Relaxed surfaces of CuAlZn2S4 (I-42m)

Miller indices refer to the conventional cell with roughly a = 5.4 Å, c = 10.7 Å. A slab's termination, or an adsorbate's site, needn't be the most stable one. Unless it was free, the lattice is the bulk crystal's, which may come from another functional.

A (102) slab (5 Al, 5 Cu, 20 S and 10 Zn atoms), relaxed in r2SCAN:
40
Lattice="5.3421 0 0 0 15.0716 0 0 0 21.7581" pbc="T T F"
S 4.009 1.878 6.878
S 4.047 5.652 6.86
S 3.954 13.128 7.032
S 4.037 9.305 7.096
Zn 5.07 3.711 7.508
Cu 4.979 15.068 7.523
Zn 5.053 11.285 7.631
Al 4.984 7.405 7.702
Zn 2.826 1.868 8.811
Cu 2.95 5.649 8.892
Al 2.761 13.217 8.901
S 1.439 15.041 8.887
S 1.454 3.805 9.019
S 1.401 7.444 9.044
Zn 2.689 9.395 9.023
S 1.448 11.336 9.064
Zn 0.081 0.018 10.737
S 4.033 13.191 10.813
S 4.113 1.938 10.861
Al 0.161 3.749 10.879
S 4.113 5.56 10.897
S 4.033 9.378 10.945
Cu 0.001 11.285 10.879
Zn 0.081 7.48 11.022
S 1.401 0.053 12.714
S 1.454 3.693 12.739
S 1.448 11.233 12.694
Zn 2.689 13.174 12.735
Cu 2.95 1.848 12.866
Zn 2.826 5.629 12.947
S 1.439 7.528 12.871
Al 2.761 9.352 12.858
Al 4.984 0.093 14.056
Zn 5.053 11.285 14.127
Cu 4.979 7.501 14.236
Zn 5.07 3.787 14.25
S 3.954 9.441 14.726
S 4.037 13.264 14.662
S 4.047 1.846 14.898
S 4.009 5.62 14.88

A (102) slab with CO added as an adsorbate (10 Al, 1 C, 10 Cu, 1 O, 40 S and 20 Zn atoms), relaxed in r2SCAN with the first 48 atoms held:
82
Lattice="10.6842 0 0 0 15.0716 0 0 0 21.7581" pbc="T T F"
S 4.009 1.878 5.628
S 9.351 1.878 5.628
S 4.047 5.652 5.61
S 9.389 5.652 5.61
S 4.037 9.305 5.846
S 9.379 9.305 5.846
S 3.954 13.128 5.782
S 9.296 13.128 5.782
Zn 5.07 3.711 6.258
Zn 10.412 3.711 6.258
Cu 4.979 15.068 6.273
Cu 10.321 15.068 6.273
Zn 5.053 11.285 6.381
Zn 10.395 11.285 6.381
Al 4.984 7.405 6.452
Al 10.326 7.405 6.452
Zn 2.826 1.868 7.561
Zn 8.168 1.868 7.561
Cu 2.95 5.649 7.642
Cu 8.292 5.649 7.642
S 1.439 15.041 7.637
S 6.781 15.041 7.637
Al 2.761 13.217 7.651
Al 8.103 13.217 7.651
S 1.454 3.805 7.769
S 6.796 3.805 7.769
S 1.401 7.444 7.794
S 6.743 7.444 7.794
Zn 2.689 9.395 7.773
Zn 8.031 9.395 7.773
S 1.448 11.336 7.814
S 6.79 11.336 7.814
Zn 0.081 0.018 9.487
Zn 5.423 0.018 9.487
S 4.113 1.938 9.611
S 9.456 1.938 9.611
Al 0.161 3.749 9.629
Al 5.503 3.749 9.629
S 4.113 5.56 9.647
S 9.456 5.56 9.647
Cu 0.001 11.285 9.629
Cu 5.344 11.285 9.629
S 4.033 13.191 9.563
S 9.375 13.191 9.563
S 4.033 9.378 9.695
S 9.375 9.378 9.695
Zn 0.081 7.48 9.772
Zn 5.423 7.48 9.772
S 1.447 11.233 11.447
S 6.796 11.227 11.447
S 1.404 0.056 11.464
S 6.746 0.054 11.464
S 1.451 3.697 11.491
S 6.793 3.701 11.492
Zn 2.687 13.174 11.483
Zn 8.033 13.172 11.484
Cu 2.946 1.856 11.616
Cu 8.289 1.854 11.616
S 1.408 7.535 11.626
S 6.782 7.528 11.623
Al 2.753 9.341 11.604
Al 8.112 9.342 11.609
Zn 2.81 5.646 11.687
Zn 8.175 5.637 11.69
Al 4.987 0.096 12.805
Al 10.329 0.099 12.805
Zn 5.048 11.284 12.867
Zn 10.389 11.277 12.882
Zn 5.059 3.794 12.997
Zn 10.406 3.799 13.006
Cu 4.974 7.503 12.981
S 4.041 13.266 13.409
S 9.386 13.266 13.41
S 3.951 9.443 13.471
S 9.318 9.418 13.461
S 4.048 1.849 13.648
S 9.39 1.854 13.646
S 3.992 5.627 13.621
S 9.375 5.657 13.598
Cu 0.05 7.517 13.593
C 1.084 7.613 15.1
O 1.63 7.621 16.095

A (102) slab with CO added as an adsorbate (10 Al, 1 C, 10 Cu, 1 O, 40 S and 20 Zn atoms), relaxed in r2SCAN with the first 48 atoms held:
82
Lattice="10.6842 0 0 0 15.0716 0 0 0 21.7581" pbc="T T F"
S 4.009 1.878 5.628
S 9.351 1.878 5.628
S 4.047 5.652 5.61
S 9.389 5.652 5.61
S 4.037 9.305 5.846
S 9.379 9.305 5.846
S 3.954 13.128 5.782
S 9.296 13.128 5.782
Zn 5.07 3.711 6.258
Zn 10.412 3.711 6.258
Cu 4.979 15.068 6.273
Cu 10.321 15.068 6.273
Zn 5.053 11.285 6.381
Zn 10.395 11.285 6.381
Al 4.984 7.405 6.452
Al 10.326 7.405 6.452
Zn 2.826 1.868 7.561
Zn 8.168 1.868 7.561
Cu 2.95 5.649 7.642
Cu 8.292 5.649 7.642
S 1.439 15.041 7.637
S 6.781 15.041 7.637
Al 2.761 13.217 7.651
Al 8.103 13.217 7.651
S 1.454 3.805 7.769
S 6.796 3.805 7.769
S 1.401 7.444 7.794
S 6.743 7.444 7.794
Zn 2.689 9.395 7.773
Zn 8.031 9.395 7.773
S 1.448 11.336 7.814
S 6.79 11.336 7.814
Zn 0.081 0.018 9.487
Zn 5.423 0.018 9.487
S 4.113 1.938 9.611
S 9.456 1.938 9.611
Al 0.161 3.749 9.629
Al 5.503 3.749 9.629
S 4.113 5.56 9.647
S 9.456 5.56 9.647
Cu 0.001 11.285 9.629
Cu 5.344 11.285 9.629
S 4.033 13.191 9.563
S 9.375 13.191 9.563
S 4.033 9.378 9.695
S 9.375 9.378 9.695
Zn 0.081 7.48 9.772
Zn 5.423 7.48 9.772
S 1.418 0.033 11.439
S 1.447 11.222 11.446
S 6.805 11.256 11.448
S 6.743 0.06 11.467
S 1.455 3.687 11.489
S 6.775 3.718 11.497
Zn 2.691 13.163 11.47
Zn 8.066 13.206 11.502
Cu 2.938 1.83 11.614
Cu 8.232 1.899 11.578
S 1.438 7.524 11.622
S 6.776 7.535 11.624
Al 2.761 9.347 11.606
Al 8.098 9.359 11.605
Zn 2.822 5.624 11.694
Zn 8.169 5.64 11.696
Al 4.973 0.094 12.784
Zn 5.058 11.281 12.866
Zn 10.399 11.252 12.889
Zn 5.053 3.803 13.004
Zn 10.394 3.756 12.988
Cu 4.977 7.498 12.989
Cu 10.321 7.473 12.984
Al 10.57 0.031 13.052
S 9.412 13.236 13.429
S 4.034 13.264 13.411
S 3.955 9.444 13.476
S 9.292 9.413 13.475
S 4.044 1.845 13.648
S 9.392 1.795 13.574
S 3.988 5.628 13.641
S 9.348 5.595 13.63
C 1.081 0.028 14.818
O 1.538 0.103 15.84

A (102) slab with CO added as an adsorbate (10 Al, 1 C, 10 Cu, 1 O, 40 S and 20 Zn atoms), relaxed in r2SCAN with the first 48 atoms held:
82
Lattice="10.6842 0 0 0 15.0716 0 0 0 21.7581" pbc="T T F"
S 4.009 1.878 5.628
S 9.351 1.878 5.628
S 4.047 5.652 5.61
S 9.389 5.652 5.61
S 4.037 9.305 5.846
S 9.379 9.305 5.846
S 3.954 13.128 5.782
S 9.296 13.128 5.782
Zn 5.07 3.711 6.258
Zn 10.412 3.711 6.258
Cu 4.979 15.068 6.273
Cu 10.321 15.068 6.273
Zn 5.053 11.285 6.381
Zn 10.395 11.285 6.381
Al 4.984 7.405 6.452
Al 10.326 7.405 6.452
Zn 2.826 1.868 7.561
Zn 8.168 1.868 7.561
Cu 2.95 5.649 7.642
Cu 8.292 5.649 7.642
S 1.439 15.041 7.637
S 6.781 15.041 7.637
Al 2.761 13.217 7.651
Al 8.103 13.217 7.651
S 1.454 3.805 7.769
S 6.796 3.805 7.769
S 1.401 7.444 7.794
S 6.743 7.444 7.794
Zn 2.689 9.395 7.773
Zn 8.031 9.395 7.773
S 1.448 11.336 7.814
S 6.79 11.336 7.814
Zn 0.081 0.018 9.487
Zn 5.423 0.018 9.487
S 4.113 1.938 9.611
S 9.456 1.938 9.611
Al 0.161 3.749 9.629
Al 5.503 3.749 9.629
S 4.113 5.56 9.647
S 9.456 5.56 9.647
Cu 0.001 11.285 9.629
Cu 5.344 11.285 9.629
S 4.033 13.191 9.563
S 9.375 13.191 9.563
S 4.033 9.378 9.695
S 9.375 9.378 9.695
Zn 0.081 7.48 9.772
Zn 5.423 7.48 9.772
S 1.407 11.224 11.448
S 6.794 11.236 11.447
S 1.401 0.049 11.467
S 6.746 0.039 11.468
S 1.455 3.693 11.489
S 6.794 3.697 11.49
Zn 2.667 13.151 11.468
Zn 8.06 13.158 11.497
Cu 2.947 1.843 11.617
Cu 8.282 1.845 11.615
S 1.436 7.53 11.624
S 6.784 7.546 11.625
Al 2.742 9.367 11.59
Al 8.124 9.37 11.617
Zn 2.824 5.633 11.696
Zn 8.163 5.639 11.698
Al 4.976 0.092 12.793
Al 10.326 0.086 12.812
Zn 5.048 11.288 12.862
Zn 5.068 3.791 12.999
Zn 10.408 3.784 12.993
Cu 4.98 7.506 12.982
Cu 10.321 7.499 12.994
Zn 10.588 11.261 13.182
S 4.023 13.261 13.402
S 9.394 13.256 13.419
S 3.937 9.45 13.467
S 9.292 9.433 13.497
S 4.049 1.846 13.648
S 9.389 1.845 13.644
S 4.007 5.626 13.63
S 9.349 5.615 13.629
C 1.1 11.237 15.002
O 1.56 11.177 16.023

A (102) slab (10 Al, 10 Cu, 40 S and 20 Zn atoms), relaxed in r2SCAN with the first 48 atoms held:
80
Lattice="10.6842 0 0 0 15.0716 0 0 0 21.7581" pbc="T T F"
S 4.009 1.878 5.628
S 9.351 1.878 5.628
S 4.047 5.652 5.61
S 9.389 5.652 5.61
S 4.037 9.305 5.846
S 9.379 9.305 5.846
S 3.954 13.128 5.782
S 9.296 13.128 5.782
Zn 5.07 3.711 6.258
Zn 10.412 3.711 6.258
Cu 4.979 15.068 6.273
Cu 10.321 15.068 6.273
Zn 5.053 11.285 6.381
Zn 10.395 11.285 6.381
Al 4.984 7.405 6.452
Al 10.326 7.405 6.452
Zn 2.826 1.868 7.561
Zn 8.168 1.868 7.561
Cu 2.95 5.649 7.642
Cu 8.292 5.649 7.642
S 1.439 15.041 7.637
S 6.781 15.041 7.637
Al 2.761 13.217 7.651
Al 8.103 13.217 7.651
S 1.454 3.805 7.769
S 6.796 3.805 7.769
S 1.401 7.444 7.794
S 6.743 7.444 7.794
Zn 2.689 9.395 7.773
Zn 8.031 9.395 7.773
S 1.448 11.336 7.814
S 6.79 11.336 7.814
Zn 0.081 0.018 9.487
Zn 5.423 0.018 9.487
S 4.113 1.938 9.611
S 9.456 1.938 9.611
Al 0.161 3.749 9.629
Al 5.503 3.749 9.629
S 4.113 5.56 9.647
S 9.456 5.56 9.647
Cu 0.001 11.285 9.629
Cu 5.344 11.285 9.629
S 4.033 13.191 9.563
S 9.375 13.191 9.563
S 4.033 9.378 9.695
S 9.375 9.378 9.695
Zn 0.081 7.48 9.772
Zn 5.423 7.48 9.772
S 1.449 11.235 11.443
S 6.791 11.233 11.445
S 1.403 0.056 11.464
S 6.744 0.056 11.464
S 1.453 3.697 11.49
S 6.795 3.694 11.49
Zn 2.69 13.176 11.485
Zn 8.029 13.176 11.483
Cu 8.291 1.85 11.617
Cu 2.951 1.852 11.618
S 1.436 7.53 11.625
S 6.78 7.528 11.622
Al 2.761 9.352 11.608
Al 8.102 9.35 11.607
Zn 2.827 5.633 11.698
Zn 8.166 5.627 11.699
Al 4.984 0.096 12.805
Al 10.328 0.098 12.806
Zn 5.053 11.286 12.877
Zn 10.386 11.29 12.863
Zn 5.072 3.791 13.004
Zn 10.408 3.794 12.996
Cu 4.979 7.501 12.985
Cu 10.315 7.505 12.984
S 4.038 13.267 13.411
S 9.379 13.27 13.41
S 3.954 9.442 13.476
S 9.296 9.446 13.476
S 4.048 1.849 13.65
S 9.391 1.851 13.648
S 4.006 5.622 13.631
S 9.347 5.624 13.632

A (102) slab (10 Al, 10 Cu, 40 S and 20 Zn atoms), relaxed in HSE06+D4 with the first 48 atoms held:
80
Lattice="10.6842 0 0 0 15.0716 0 0 0 21.7581" pbc="T T F"
S 4.009 1.878 5.628
S 9.351 1.878 5.628
S 4.047 5.652 5.61
S 9.389 5.652 5.61
S 4.037 9.305 5.846
S 9.379 9.305 5.846
S 3.954 13.128 5.782
S 9.296 13.128 5.782
Zn 5.07 3.711 6.258
Zn 10.412 3.711 6.258
Cu 4.979 15.068 6.273
Cu 10.321 15.068 6.273
Zn 5.053 11.285 6.381
Zn 10.395 11.285 6.381
Al 4.984 7.405 6.452
Al 10.326 7.405 6.452
Zn 2.826 1.868 7.561
Zn 8.168 1.868 7.561
Cu 2.95 5.649 7.642
Cu 8.292 5.649 7.642
S 1.439 15.041 7.637
S 6.781 15.041 7.637
Al 2.761 13.217 7.651
Al 8.103 13.217 7.651
S 1.454 3.805 7.769
S 6.796 3.805 7.769
S 1.401 7.444 7.794
S 6.743 7.444 7.794
Zn 2.689 9.395 7.773
Zn 8.031 9.395 7.773
S 1.448 11.336 7.814
S 6.79 11.336 7.814
Zn 0.081 0.018 9.487
Zn 5.423 0.018 9.487
S 4.113 1.938 9.611
S 9.456 1.938 9.611
Al 0.161 3.749 9.629
Al 5.503 3.749 9.629
S 4.113 5.56 9.647
S 9.456 5.56 9.647
Cu 0.001 11.285 9.629
Cu 5.344 11.285 9.629
S 4.033 13.191 9.563
S 9.375 13.191 9.563
S 4.033 9.378 9.695
S 9.375 9.378 9.695
Zn 0.081 7.48 9.772
Zn 5.423 7.48 9.772
S 1.462 11.22 11.436
S 6.805 11.22 11.436
S 1.4 0.034 11.452
S 6.742 0.034 11.452
S 1.442 3.696 11.471
S 6.784 3.696 11.471
Zn 2.69 13.163 11.467
Zn 8.032 13.163 11.467
Cu 2.911 1.859 11.596
Cu 8.253 1.859 11.596
S 1.455 7.531 11.6
S 6.797 7.531 11.6
Al 2.765 9.349 11.59
Al 8.107 9.349 11.59
Zn 2.82 5.622 11.674
Zn 8.163 5.622 11.674
Al 5.012 0.066 12.806
Al 10.354 0.066 12.806
Zn 5.067 11.262 12.869
Zn 10.409 11.262 12.869
Zn 5.073 3.769 12.996
Zn 10.415 3.769 12.996
Cu 5.007 7.479 12.999
Cu 10.349 7.479 12.999
S 4.048 13.251 13.393
S 9.39 13.251 13.393
S 3.936 9.436 13.458
S 9.278 9.436 13.458
S 4.06 1.809 13.626
S 9.402 1.809 13.626
S 3.987 5.592 13.615
S 9.329 5.592 13.615

A (102) slab with CO added as an adsorbate (10 Al, 1 C, 10 Cu, 1 O, 40 S and 20 Zn atoms), relaxed in HSE06+D4 with the first 48 atoms held:
82
Lattice="10.6842 0 0 0 15.0716 0 0 0 21.7581" pbc="T T F"
S 4.009 1.878 5.628
S 9.351 1.878 5.628
S 4.047 5.652 5.61
S 9.389 5.652 5.61
S 4.037 9.305 5.846
S 9.379 9.305 5.846
S 3.954 13.128 5.782
S 9.296 13.128 5.782
Zn 5.07 3.711 6.258
Zn 10.412 3.711 6.258
Cu 4.979 15.068 6.273
Cu 10.321 15.068 6.273
Zn 5.053 11.285 6.381
Zn 10.395 11.285 6.381
Al 4.984 7.405 6.452
Al 10.326 7.405 6.452
Zn 2.826 1.868 7.561
Zn 8.168 1.868 7.561
Cu 2.95 5.649 7.642
Cu 8.292 5.649 7.642
S 1.439 15.041 7.637
S 6.781 15.041 7.637
Al 2.761 13.217 7.651
Al 8.103 13.217 7.651
S 1.454 3.805 7.769
S 6.796 3.805 7.769
S 1.401 7.444 7.794
S 6.743 7.444 7.794
Zn 2.689 9.395 7.773
Zn 8.031 9.395 7.773
S 1.448 11.336 7.814
S 6.79 11.336 7.814
Zn 0.081 0.018 9.487
Zn 5.423 0.018 9.487
S 4.113 1.938 9.611
S 9.456 1.938 9.611
Al 0.161 3.749 9.629
Al 5.503 3.749 9.629
S 4.113 5.56 9.647
S 9.456 5.56 9.647
Cu 0.001 11.285 9.629
Cu 5.344 11.285 9.629
S 4.033 13.191 9.563
S 9.375 13.191 9.563
S 4.033 9.378 9.695
S 9.375 9.378 9.695
Zn 0.081 7.48 9.772
Zn 5.423 7.48 9.772
S 1.412 0.019 11.426
S 1.461 11.213 11.439
S 6.818 11.243 11.439
S 6.742 0.041 11.454
S 1.441 3.69 11.473
S 6.768 3.714 11.478
Zn 2.69 13.158 11.455
Zn 8.068 13.193 11.489
Cu 2.906 1.836 11.591
Cu 8.227 1.887 11.573
S 1.456 7.529 11.6
S 6.793 7.538 11.602
Al 2.764 9.347 11.587
Al 8.101 9.357 11.586
Zn 2.817 5.617 11.672
Zn 8.164 5.63 11.674
Al 5.001 0.068 12.786
Zn 10.414 11.24 12.884
Zn 5.075 11.263 12.863
Al 10.564 0.021 13.019
Zn 10.399 3.744 12.991
Zn 5.059 3.784 12.999
Cu 5.003 7.48 12.998
Cu 10.347 7.461 12.992
S 9.421 13.232 13.41
S 4.042 13.254 13.392
S 3.937 9.442 13.456
S 9.274 9.415 13.455
S 4.056 1.809 13.625
S 9.407 1.773 13.577
S 3.97 5.601 13.624
S 9.328 5.577 13.615
C 1.141 15.042 14.776
O 1.653 15.069 15.766

A (102) slab with CO added as an adsorbate (10 Al, 1 C, 10 Cu, 1 O, 40 S and 20 Zn atoms), relaxed in HSE06+D4 with the first 48 atoms held:
82
Lattice="10.6842 0 0 0 15.0716 0 0 0 21.7581" pbc="T T F"
S 4.009 1.878 5.628
S 9.351 1.878 5.628
S 4.047 5.652 5.61
S 9.389 5.652 5.61
S 4.037 9.305 5.846
S 9.379 9.305 5.846
S 3.954 13.128 5.782
S 9.296 13.128 5.782
Zn 5.07 3.711 6.258
Zn 10.412 3.711 6.258
Cu 4.979 15.068 6.273
Cu 10.321 15.068 6.273
Zn 5.053 11.285 6.381
Zn 10.395 11.285 6.381
Al 4.984 7.405 6.452
Al 10.326 7.405 6.452
Zn 2.826 1.868 7.561
Zn 8.168 1.868 7.561
Cu 2.95 5.649 7.642
Cu 8.292 5.649 7.642
S 1.439 15.041 7.637
S 6.781 15.041 7.637
Al 2.761 13.217 7.651
Al 8.103 13.217 7.651
S 1.454 3.805 7.769
S 6.796 3.805 7.769
S 1.401 7.444 7.794
S 6.743 7.444 7.794
Zn 2.689 9.395 7.773
Zn 8.031 9.395 7.773
S 1.448 11.336 7.814
S 6.79 11.336 7.814
Zn 0.081 0.018 9.487
Zn 5.423 0.018 9.487
S 4.113 1.938 9.611
S 9.456 1.938 9.611
Al 0.161 3.749 9.629
Al 5.503 3.749 9.629
S 4.113 5.56 9.647
S 9.456 5.56 9.647
Cu 0.001 11.285 9.629
Cu 5.344 11.285 9.629
S 4.033 13.191 9.563
S 9.375 13.191 9.563
S 4.033 9.378 9.695
S 9.375 9.378 9.695
Zn 0.081 7.48 9.772
Zn 5.423 7.48 9.772
S 1.459 11.221 11.44
S 6.811 11.212 11.441
S 1.399 0.036 11.452
S 6.742 0.035 11.452
S 1.442 3.699 11.472
S 6.782 3.706 11.476
Zn 2.688 13.162 11.468
Zn 8.031 13.161 11.468
Cu 2.911 1.862 11.595
Cu 8.248 1.866 11.593
S 1.429 7.536 11.601
S 6.796 7.528 11.605
Al 2.753 9.341 11.582
Al 8.116 9.336 11.594
Zn 2.81 5.636 11.663
Zn 8.178 5.632 11.671
Al 5.008 0.068 12.801
Al 10.348 0.071 12.8
Zn 5.066 11.262 12.865
Zn 10.404 11.258 12.879
Zn 5.062 3.771 12.993
Zn 10.415 3.779 13.005
Cu 4.999 7.48 12.996
S 3.929 9.436 13.449
S 9.307 9.407 13.442
S 4.047 13.251 13.39
S 9.389 13.254 13.392
Cu 0.052 7.498 13.545
S 4.056 1.809 13.626
S 9.401 1.817 13.622
S 3.972 5.595 13.61
S 9.369 5.634 13.584
C 1.153 7.619 15.06
O 1.765 7.649 16.003
